Relaxed surfaces of Sc5Sb4Se (Immm)

Miller indices refer to the conventional cell with roughly a = 4.1 Å, b = 5.8 Å, c = 20.6 Å. A slab's termination, or an adsorbate's site, needn't be the most stable one. Unless it was free, the lattice is the bulk crystal's, which may come from another functional.

A (010) slab with N added as an adsorbate (1 N, 24 Sb, 30 Sc and 6 Se atoms), relaxed in RPBE with the first 40 atoms held:
61
Lattice="8.2755 0 0 0 20.7909 0 0 0 20.7802" pbc="T T F"
Sb 2.069 6.315 6.004
Sb 6.207 6.315 6.004
Sb 2.069 14.476 6.004
Sb 6.207 14.476 6.004
Sb 2.069 2.071 6.071
Sb 6.207 2.071 6.071
Sb 2.069 18.719 6.071
Sb 6.207 18.719 6.071
Se 2.069 10.395 6.199
Se 6.207 10.395 6.199
Sc 0 4.178 6.307
Sc 4.138 4.178 6.307
Sc 0 8.371 6.343
Sc 4.138 8.371 6.343
Sc 0 12.42 6.343
Sc 4.138 12.42 6.343
Sc 0 16.613 6.307
Sc 4.138 16.613 6.307
Sc 0 0 6.443
Sc 4.138 0 6.443
Se 0 0 9.14
Se 4.138 0 9.14
Sc 2.069 2.028 9.14
Sc 6.207 2.028 9.14
Sb 0 4.121 9.14
Sb 4.138 4.121 9.14
Sc 2.069 6.215 9.14
Sc 6.207 6.215 9.14
Sb 0 8.312 9.14
Sb 4.138 8.312 9.14
Sc 2.069 10.395 9.14
Sc 6.207 10.395 9.14
Sb 0 12.479 9.14
Sb 4.138 12.479 9.14
Sc 2.069 14.576 9.14
Sc 6.207 14.576 9.14
Sb 0 16.67 9.14
Sb 4.138 16.67 9.14
Sc 2.069 18.763 9.14
Sc 6.207 18.763 9.14
Sc 0.05 0.043 11.826
Sc 4.088 0.043 11.826
Sc 4.196 8.316 11.934
Sc 8.217 8.316 11.934
Se 2.069 10.128 11.942
Sc 0.005 4.165 11.972
Sc 4.133 4.165 11.972
Se 6.207 10.328 12.046
Sc 4.343 16.729 11.969
Sc 8.07 16.729 11.969
Sc 0.321 12.482 12.077
Sc 3.817 12.482 12.077
Sb 2.069 2.091 12.229
Sb 6.207 2.071 12.191
Sb 2.069 14.964 12.224
Sb 2.069 18.711 12.168
Sb 6.207 6.248 12.293
Sb 2.069 6.282 12.257
Sb 6.207 14.425 12.272
Sb 6.207 18.882 12.258
N 2.069 12.947 12.909

A (010) slab with N added as an adsorbate (1 N, 24 Sb, 30 Sc and 6 Se atoms), relaxed in RPBE with the first 40 atoms held:
61
Lattice="8.2755 0 0 0 20.7909 0 0 0 20.7802" pbc="T T F"
Sb 2.069 6.315 6.004
Sb 6.207 6.315 6.004
Sb 2.069 14.476 6.004
Sb 6.207 14.476 6.004
Sb 2.069 2.071 6.071
Sb 6.207 2.071 6.071
Sb 2.069 18.719 6.071
Sb 6.207 18.719 6.071
Se 2.069 10.395 6.199
Se 6.207 10.395 6.199
Sc 0 4.178 6.307
Sc 4.138 4.178 6.307
Sc 0 8.371 6.343
Sc 4.138 8.371 6.343
Sc 0 12.42 6.343
Sc 4.138 12.42 6.343
Sc 0 16.613 6.307
Sc 4.138 16.613 6.307
Sc 0 0 6.443
Sc 4.138 0 6.443
Se 0 0 9.14
Se 4.138 0 9.14
Sc 2.069 2.028 9.14
Sc 6.207 2.028 9.14
Sb 0 4.121 9.14
Sb 4.138 4.121 9.14
Sc 2.069 6.215 9.14
Sc 6.207 6.215 9.14
Sb 0 8.312 9.14
Sb 4.138 8.312 9.14
Sc 2.069 10.395 9.14
Sc 6.207 10.395 9.14
Sb 0 12.479 9.14
Sb 4.138 12.479 9.14
Sc 2.069 14.576 9.14
Sc 6.207 14.576 9.14
Sb 0 16.67 9.14
Sb 4.138 16.67 9.14
Sc 2.069 18.763 9.14
Sc 6.207 18.763 9.14
Sc 0 0.079 11.829
Sc 4.138 20.786 11.841
Sc 0 8.332 11.937
Sc 4.138 8.304 11.941
Sc 4.138 12.093 11.918
Sc 0 4.158 11.971
Sc 4.138 4.185 11.971
Sc 0 12.676 12.03
Sc 0 16.403 12.045
Sc 4.138 16.899 11.965
Se 2.049 10.33 12.089
Se 6.227 10.33 12.089
Sb 2.089 2.086 12.214
Sb 6.187 2.086 12.214
Sb 1.991 18.772 12.212
Sb 6.285 18.772 12.212
Sb 2.061 6.29 12.285
Sb 6.214 6.29 12.285
Sb 2.432 14.478 12.26
Sb 5.843 14.478 12.26
N 0 14.507 12.746

A (105) slab with N added as an adsorbate (1 N, 12 Sb, 15 Sc and 3 Se atoms), relaxed in RPBE with the first 20 atoms held:
31
Lattice="5.8802 0 0 -2.9401 14.6653 0 0 0 20.8993" pbc="T T F"
Sb 0 0.12 6.052
Sb 2.94 3.033 6.089
Sb 2.94 8.797 6.067
Sb 0 11.737 6.057
Sc 2.94 0.049 6.29
Sc 2.94 11.799 6.317
Se 0 5.886 6.408
Sc 0 8.77 6.422
Sc 0 3.051 6.534
Sc 2.94 5.909 6.491
Sc 0 0.126 9.145
Sb 2.94 0.069 9.113
Se 0 2.991 9.2
Sc 2.94 2.991 9.2
Sb 0 8.82 9.244
Sc 2.94 8.873 9.226
Sc 0 11.774 9.173
Sb 2.94 11.827 9.155
Sc 0 5.856 9.254
Sb 2.94 5.912 9.286
Se 5.678 0.237 11.891
Sc -0.049 2.946 11.867
Sc -0.135 14.631 12.039
Sc 2.903 5.925 12.117
Sc -0.09 8.69 12.083
Sc -2.411 12.083 12.107
Sb 2.881 2.966 12.275
Sb 2.906 8.922 12.296
Sb 0.544 11.573 12.307
Sb -0.035 5.818 12.375
N -0.893 13.044 12.945

A (010) slab with Sb2Sc4Se4 beyond the crystal's formula (34 Sb, 44 Sc and 12 Se atoms), relaxed in r2SCAN:
90
Lattice="8.1849 0 0 0 20.5508 0 0 0 29.4331" pbc="T T F"
Sb 2.049 6.362 7.128
Se 6.139 9.696 7.278
Sc 0.295 8.526 7.517
Sc 3.8 8.527 7.522
Se 2.046 10.388 7.521
Sc 6.138 10.288 9.93
Sc 2.045 6.063 9.991
Sb 4.115 12.416 10.118
Sb 8.163 12.415 10.119
Sb 4.103 3.933 10.231
Sb 8.167 3.926 10.169
Sc 2.048 10.383 10.232
Sb 0.004 16.567 10.183
Sb 4.088 16.567 10.186
Sb 4.124 8.173 10.3
Sb 8.153 8.174 10.294
Sc 6.137 5.991 10.503
Sc 2.045 14.457 10.467
Sc 6.14 14.473 10.47
Se 0 20.524 10.528
Se 4.092 20.526 10.518
Sc 2.047 1.937 10.608
Sc 6.134 1.939 10.627
Sc 2.046 18.564 10.657
Sc 6.138 18.557 10.654
Sb 2.05 6.209 13.142
Sc 0.021 8.295 13.149
Se 2.047 10.282 13.118
Se 6.139 10.277 13.141
Sc 4.114 12.247 13.058
Sc 8.165 12.246 13.06
Sc 0.017 4.131 13.185
Sc 4.075 8.301 13.156
Sc 0.002 16.419 13.213
Sc 4.09 16.415 13.213
Sc 4.08 4.13 13.284
Sb 6.139 6.213 13.312
Sb 2.046 14.325 13.289
Sb 6.139 14.34 13.293
Sb 2.046 2.04 13.396
Sb 6.14 2.043 13.414
Sc 4.093 20.538 13.396
Sc 8.184 20.536 13.419
Sb 2.048 18.493 13.453
Sb 6.137 18.49 13.451
Sb 4.092 8.236 16.037
Sb 8.184 8.232 16.019
Sc 2.046 10.288 16.037
Sc 6.14 10.29 16.014
Sb 0.002 12.336 15.982
Sb 4.09 12.333 15.98
Sb 0 4.063 16.122
Sc 2.059 6.146 16.149
Sb -0.001 16.486 16.14
Sb 4.093 16.501 16.144
Sc 6.122 6.144 16.248
Sc 2.049 14.411 16.22
Sc 6.136 14.407 16.221
Se 0 -0.001 16.292
Sc 2.064 1.975 16.277
Sc 6.118 1.98 16.285
Sb 4.089 4.066 16.291
Se 4.092 20.544 16.315
Sc 2.025 18.58 16.375
Sc 6.159 18.58 16.374
Sc 0.005 8.337 18.806
Sc 4.092 8.338 18.825
Sc 0.001 12.269 18.779
Sc 4.093 12.263 18.776
Sc 0.001 4.284 18.93
Se 2.047 10.301 18.915
Se 6.139 10.302 18.905
Sc 4.094 16.369 18.966
Sc 8.184 16.353 18.964
Sb 2.015 2.102 19.134
Sb 6.171 2.102 19.139
Sb 2.036 6.342 19.202
Sb 2.051 14.26 19.248
Sc 4.091 20.443 19.201
Sb 6.156 6.35 19.264
Sb 6.135 14.26 19.25
Sb 2.024 18.411 19.315
Sb 6.161 18.411 19.314
Sc 4.094 4.213 19.442
Sc 0.001 20.538 19.503
Sc 2.339 1.748 21.911
Sc 5.844 1.75 21.916
Se 4.093 20.438 21.912
Se -0.001 0.579 22.156
Sb 4.089 3.913 22.305

A (010) slab with Sc2Se2 beyond the crystal's formula (16 Sb, 22 Sc and 6 Se atoms), relaxed in r2SCAN:
44
Lattice="4.0925 0 0 0 20.5508 0 0 0 29.4331" pbc="T T F"
Se 2.046 10.288 6.56
Sc 0 10.277 7.954
Sb 0 8.232 10.133
Sb 0 12.321 10.134
Sb 0 4.012 10.159
Sb 0 16.539 10.159
Se 0 -0.001 10.434
Sc 2.046 6.089 10.481
Sc 2.046 14.461 10.48
Sc 2.046 1.981 10.603
Sc 2.046 18.569 10.603
Sc 2.046 10.277 10.718
Sc 0 12.245 13.15
Sc 0 4.133 13.199
Sc 0 8.306 13.15
Sc 0 16.418 13.199
Sc 0 0 13.286
Sb 2.046 6.217 13.297
Se 2.046 10.275 13.343
Sb 2.046 14.334 13.297
Sb 2.046 2.055 13.385
Sb 2.046 18.495 13.385
Sb 0 8.22 16.048
Sb 0 12.331 16.048
Se 0 0 16.09
Sb 0 4.058 16.136
Sc 2.046 10.275 16.148
Sb 0 16.492 16.136
Sc 2.046 6.142 16.234
Sc 2.046 14.409 16.234
Sc 2.046 1.969 16.283
Sc 2.046 18.581 16.283
Sc 0 -0.001 18.715
Sc 0 8.294 18.83
Sc 0 12.258 18.83
Sc 0 4.187 18.953
Se 2.046 10.276 18.999
Sc 0 16.365 18.953
Sb 2.046 2.044 19.3
Sb 2.046 6.264 19.274
Sb 2.046 14.288 19.274
Sb 2.046 18.506 19.299
Sc 2.046 -0.002 21.479
Se 0 20.539 22.873

A (010) slab with Sc2Se2 beyond the crystal's formula (32 Sb, 42 Sc and 10 Se atoms), relaxed in r2SCAN:
84
Lattice="4.0925 0 0 0 41.1015 0 0 0 29.4331" pbc="T T F"
Se 2.046 30.819 6.561
Sc 0 30.82 7.958
Sb 0 8.224 10.132
Sb 0 12.336 10.136
Sb 0 28.778 10.14
Sb 0 32.866 10.135
Sb 0 4.019 10.151
Sb 0 16.543 10.171
Sb 0 24.556 10.177
Sb 0 37.086 10.157
Se 0 -0.002 10.429
Sc 2.046 6.139 10.467
Sc 2.046 10.279 10.535
Sc 2.046 14.419 10.479
Se 0 20.553 10.485
Sc 2.046 26.639 10.493
Sc 2.046 35.008 10.48
Sc 2.046 2.001 10.591
Sc 2.046 18.557 10.629
Sc 2.046 22.53 10.638
Sc 2.046 39.117 10.6
Sc 2.046 30.824 10.724
Sc 0 8.283 13.1
Sc 0 12.269 13.105
Sc 0 4.128 13.184
Se 2.046 10.276 13.225
Sc 0 16.423 13.197
Sc 0 24.686 13.21
Sc 0 28.854 13.156
Sc 0 32.797 13.152
Sc 0 36.967 13.197
Sc 0 -0.003 13.279
Sb 2.046 6.209 13.291
Sb 2.046 14.341 13.302
Sc 0 20.554 13.338
Sb 2.046 26.77 13.308
Se 2.046 30.826 13.349
Sb 2.046 34.884 13.298
Sb 2.046 2.052 13.376
Sb 2.046 18.501 13.42
Sb 2.046 22.607 13.425
Sb 2.046 39.044 13.382
Sb 0 8.22 16.008
Sb 0 12.325 16.014
Se 0 0 16.084
Sb 0 4.056 16.125
Sc 2.046 10.273 16.095
Sb 0 16.485 16.131
Sb 0 24.617 16.142
Sb 0 28.774 16.057
Sb 0 32.884 16.051
Sb 0 37.044 16.135
Sc 2.046 6.14 16.223
Sc 2.046 14.403 16.236
Se 0 20.55 16.209
Sc 2.046 26.698 16.249
Sc 2.046 30.829 16.154
Sc 2.046 34.961 16.236
Sc 2.046 1.972 16.277
Sc 2.046 18.557 16.328
Sc 2.046 22.543 16.333
Sc 2.046 39.131 16.282
Sc 0 0.002 18.71
Sc 0 8.296 18.795
Sc 0 12.269 18.804
Sc 0 28.825 18.843
Sc 0 32.811 18.833
Sc 0 4.188 18.94
Se 2.046 10.273 18.948
Sc 0 20.547 18.898
Sc 0 16.407 18.954
Sc 0 24.688 18.966
Se 2.046 30.828 19.004
Sc 0 36.92 18.953
Sb 2.046 2.048 19.293
Sb 2.046 6.271 19.256
Sb 2.046 14.283 19.262
Sb 2.046 18.49 19.297
Sb 2.046 22.602 19.302
Sb 2.046 26.807 19.282
Sb 2.046 34.842 19.277
Sb 2.046 39.061 19.298
Sc 2.046 0.007 21.476
Se 0 0.007 22.872

A (010) slab (16 Sb, 20 Sc and 4 Se atoms), relaxed in r2SCAN:
40
Lattice="4.0925 0 0 0 20.5508 0 0 0 23.6199" pbc="T T F"
Sb 2.046 2.057 7.223
Sb 2.046 18.493 7.223
Sb 2.046 6.266 7.261
Sb 2.046 14.285 7.261
Sc 0 0 7.626
Sc 0 4.141 7.572
Se 2.046 10.275 7.581
Sc 0 16.41 7.572
Sc 0 8.28 7.722
Sc 0 12.27 7.722
Sc 2.046 1.994 10.195
Sc 2.046 18.557 10.195
Se 0 0 10.315
Sc 2.046 6.145 10.289
Sc 2.046 14.405 10.289
Sb 0 4.064 10.395
Sc 2.046 10.275 10.429
Sb 0 16.487 10.395
Sb 0 8.223 10.514
Sb 0 12.328 10.514
Sb 2.046 2.052 13.106
Sb 2.046 18.498 13.106
Sc 0 0 13.191
Sb 2.046 6.212 13.225
Sb 2.046 14.339 13.225
Sc 0 4.13 13.331
Se 2.046 10.275 13.304
Sc 0 16.421 13.331
Sc 0 8.282 13.425
Sc 0 12.269 13.425
Sc 2.046 1.995 15.898
Sc 2.046 18.556 15.898
Se 0 0 16.039
Sc 2.046 6.134 16.047
Sc 2.046 10.275 15.993
Sc 2.046 14.417 16.047
Sb 0 4.009 16.359
Sb 0 8.218 16.397
Sb 0 12.333 16.397
Sb 0 16.541 16.359

A (010) slab with Sc2Se4 beyond the crystal's formula (32 Sb, 42 Sc and 12 Se atoms), relaxed in r2SCAN:
86
Lattice="8.1849 0 0 0 20.5508 0 0 0 29.4331" pbc="T T F"
Se 1.967 10.284 7.413
Se 6.217 10.284 7.412
Sc 4.092 9.099 7.453
Sc 1.992 10.327 9.973
Sc 6.193 10.327 9.971
Sb 0 8.112 10.123
Sb 4.093 8.11 10.113
Sb 4.092 12.423 10.122
Sb 0 12.458 10.112
Sb 0 3.931 10.188
Sb 4.092 3.968 10.184
Sb 0 16.585 10.202
Sb 4.093 16.596 10.198
Sc 1.995 6.045 10.484
Sc 6.19 6.045 10.482
Sc 2.06 14.472 10.459
Sc 6.125 14.472 10.459
Se 0 20.548 10.562
Se 4.093 20.547 10.561
Sc 2.06 1.955 10.687
Sc 6.125 1.957 10.684
Sc 2.04 18.577 10.679
Sc 6.145 18.579 10.682
Sc 0 8.307 13.023
Sc 0 12.247 13.028
Sc 4.092 12.241 13.02
Sc 4.093 8.316 13.051
Se 2.049 10.272 13.071
Se 6.136 10.272 13.073
Sc -0.001 4.12 13.222
Sc 4.093 4.126 13.212
Sc -0.001 16.423 13.222
Sc 4.093 16.425 13.222
Sb 2.052 6.217 13.292
Sb 6.134 6.216 13.29
Sb 2.047 14.337 13.285
Sb 6.138 14.336 13.284
Sc 0.001 0 13.434
Sc 4.091 -0.001 13.437
Sb 2.047 2.049 13.478
Sb 6.138 2.049 13.478
Sb 2.046 18.501 13.477
Sb 6.139 18.502 13.479
Sb 0.001 8.226 15.955
Sb 4.092 8.226 15.955
Sc 2.048 10.276 15.997
Sc 6.138 10.276 15.999
Sb 0 12.324 15.954
Sb 4.093 12.326 15.956
Sb 0.005 4.059 16.143
Sb 4.087 4.058 16.142
Sb 0 16.49 16.149
Sb 4.092 16.49 16.148
Sc 2.046 6.15 16.221
Sc 6.139 6.155 16.211
Sc 2.046 14.401 16.211
Sc 6.139 14.403 16.211
Se 0.002 0.004 16.361
Se 4.09 0.003 16.362
Sc 2.046 1.959 16.382
Sc 6.139 1.968 16.41
Sc 2.046 18.585 16.413
Sc 6.138 18.579 16.405
Sc 0.014 8.319 18.749
Sc 4.079 8.321 18.746
Sc 4.099 12.249 18.754
Sc 8.179 12.248 18.751
Sc 4.144 4.23 18.949
Se 2.046 10.28 18.872
Se 6.139 10.278 18.871
Sc 8.134 4.231 18.951
Sc 0.014 16.354 18.975
Sc 4.079 16.354 18.974
Sb 2.047 6.307 19.249
Sb 6.138 6.345 19.245
Sb 2.046 14.23 19.235
Sb 6.139 14.241 19.231
Sb 2.046 2.166 19.32
Sb 6.139 2.164 19.31
Sb 2.046 18.403 19.311
Sb 6.139 18.368 19.322
Sc 4.147 20.499 19.461
Sc 8.131 20.499 19.462
Sc 2.047 1.177 21.98
Se 4.172 20.542 22.02
Se 8.107 20.542 22.021

A (010) slab with Sb2Sc4Se2 beyond the crystal's formula (34 Sb, 44 Sc and 10 Se atoms), relaxed in r2SCAN:
88
Lattice="4.0925 0 0 0 41.1015 0 0 0 29.4331" pbc="T T F"
Sb 2.046 27.023 6.919
Sc 0 29.16 7.442
Se 2.046 30.779 7.384
Sc 0 25.318 7.48
Sb 0 16.463 10.147
Sb 0 24.427 10.108
Sc 2.046 30.98 10.089
Sb 0 33.048 10.067
Sb 0 8.195 10.231
Sb 0 12.282 10.177
Sc 2.046 26.675 10.181
Sb 0 28.8 10.205
Sb 0 37.196 10.204
Sb 0 4.026 10.327
Se 0 20.45 10.395
Sc 2.046 14.358 10.497
Sc 2.046 35.09 10.46
Se 0 0.05 10.608
Sc 2.046 6.133 10.607
Sc 2.046 10.243 10.614
Sc 2.046 18.466 10.592
Sc 2.046 22.33 10.577
Sc 2.046 2.023 10.735
Sc 2.046 39.182 10.713
Sc 0 28.851 13.047
Se 2.046 30.845 13.042
Sc 0 32.816 13.006
Sc 0 24.664 13.092
Sb 2.046 26.748 13.082
Sc 0 8.288 13.203
Sc 0 12.252 13.152
Sc 0 16.398 13.182
Sc 0 36.991 13.229
Se 2.046 10.27 13.3
Sb 2.046 14.324 13.319
Sc 0 20.519 13.283
Sb 2.046 22.581 13.332
Sb 2.046 34.903 13.277
Sc 0 4.142 13.394
Sb 2.046 6.214 13.425
Sb 2.046 18.471 13.38
Sc 0 0.01 13.499
Sb 2.046 2.061 13.517
Sb 2.046 39.064 13.506
Sb 0 28.765 15.916
Sc 2.046 30.816 15.934
Sb 0 32.863 15.927
Sb 0 24.612 16.008
Sc 2.046 26.684 16.039
Sb 0 8.245 16.101
Sc 2.046 10.307 16.15
Sb 0 12.355 16.053
Sb 0 16.503 16.114
Se 0 20.556 16.133
Sc 2.046 22.538 16.23
Sc 2.046 34.937 16.204
Sb 0 37.025 16.156
Sc 2.046 6.162 16.341
Sc 2.046 14.428 16.251
Sc 2.046 18.574 16.282
Sc 2.046 1.975 16.386
Sb 0 4.078 16.351
Sc 2.046 39.111 16.428
Se 0 41.083 16.391
Sc 0 28.803 18.698
Sc 0 32.745 18.72
Sc 0 12.36 18.841
Sc 0 20.583 18.819
Sc 0 24.693 18.826
Se 2.046 30.776 18.826
Sc 0 8.497 18.856
Sc 0 16.468 18.936
Se 2.046 10.376 19.039
Sc 0 36.837 18.973
Sb 2.046 26.8 19.106
Sb 2.046 2.026 19.228
Sb 2.046 22.631 19.202
Sb 2.046 34.731 19.229
Sc 0 4.151 19.252
Sb 2.046 6.399 19.326
Sb 2.046 14.363 19.286
Sb 2.046 18.544 19.257
Sc 0 40.948 19.344
Sb 2.046 38.88 19.366
Se 0 0.047 22.049
Sc 2.046 1.666 21.991
Sc 2.046 5.508 21.953
Sb 0 3.803 22.514
